Relaxed crystal structures

Ca3Ir(CN)3 (P63/m), relaxed in r2SCAN:
{"group": "P6_3/m", "cell": {"a": 8.563, "c": 5.067}, "sites": [["Ca", "6h", 0.3566, 0.0626, 0.25], ["Ir", "2c", "1/3", "2/3", 0.25], ["C", "6h", 0.1353, 0.7045, 0.25], ["N", "6h", 0.0185, 0.7481, 0.25]]}

Ba3Ir(CN)3 (P-6), relaxed in r2SCAN:
{"group": "P-6", "cell": {"a": 7.736, "c": 4.226}, "sites": [["Ba", "3k", 0.675, 0.0242, 0.5], ["Ir", "1a", 0, 0, 0], ["C", "3j", 0.2466, -0.001, 0], ["N", "3j", 0.4132, 0.0159, 0]]}

Mg3Ir(CN)3 (P63/m), relaxed in LDA:
{"group": "P6_3/m", "cell": {"a": 7.702, "c": 4.852}, "sites": [["Mg", "6h", 0.4133, 0.086, 0.25], ["Ir", "2c", "1/3", "2/3", 0.25], ["C", "6h", 0.1135, 0.7149, 0.25], ["N", "6h", -0.0272, 0.7418, 0.25]]}

Ba3IrSi3N3 (P63/m), relaxed in LDA:
{"group": "P6_3/m", "cell": {"a": 9.965, "c": 5.934}, "sites": [["Ba", "6h", 0.2976, 0.0489, 0.25], ["Ir", "2c", "1/3", "2/3", 0.25], ["Si", "6h", 0.1098, 0.6568, 0.25], ["N", "6h", 0.0369, 0.7718, 0.25]]}
